CsMg2Zn2Bi3 (R-3m)

CsMg2Zn2Bi3 was modelled from KMg4Sb3 (R-3m; itself a constructed crystal) by replacing Sb by Bi, then replacing 50% of the Mg by Zn in an ordered pattern, then replacing K by Cs.

Method
We optimised the atoms and lattice with plane-wave r2SCAN in VASP, keeping the symmetry. We then ran TASK (VASP) on the result. For comparison we relaxed it with PBEsol (VASP) and the machine-learned potential PET-MAD-S 1.6.

Computing times, on virtual CPUs of a shared Intel Xeon server
Method | k-points | One run
r2SCAN (VASP) | 10×10×10 | 4.5 min on 16 CPUs
PBEsol (VASP) | 10×10×10 | 2.8 min on 4 CPUs
TASK (VASP) | 10×10×10 | 6.1 min on 8 CPUs
PET-MAD-S 1.6 | n/a | under 1 s on 1 CPU
One run is the wall time to compute the 8-atom cell from scratch, at fixed geometry with those k-points, plus any analysis of its bands, orbitals and charges, which differs between methods.

Spin-orbit coupling is left out of the properties listed below, though the crystal holds Bi. TASK is a meta-GGA for band gaps, whose exchange depends strongly on the kinetic energy density, with LDA correlation.

Structure
The crystal is trigonal (R-3m). Its primitive cell in POSCAR format:
CsMg2Zn2Bi3
1.0
-4.6501 0 0
2.325 -4.0271 0
2.325 1.3424 13.7708
Mg Zn Cs Bi
2 2 1 3
Direct
0.3936 0.1968 0.5903
0.6064 0.8032 0.4097
0.836 0.418 0.254
0.164 0.582 0.746
0 0 0
0 0.5 0.5
0.5299 0.2649 0.7948
0.4701 0.7351 0.2052

Properties
Property | Method and value
Band gap (eV) | r2SCAN gives 0.00, PBEsol gives 0.00, TASK gives 0.42
Formation energy (eV/atom) | r2SCAN gives −0.282, PBEsol gives −0.181, PET-MAD-S 1.6 gives −0.313
Volume per atom (Å³) | r2SCAN gives 32.23, PBEsol gives 31.45, PET-MAD-S 1.6 gives 32.02
Bulk modulus (GPa) | PET-MAD-S 1.6 gives 27

It has no band gap in r2SCAN.

Stability
At 0 K, PET-MAD-S 1.6 finds no imaginary vibration in a supercell of 32 atoms.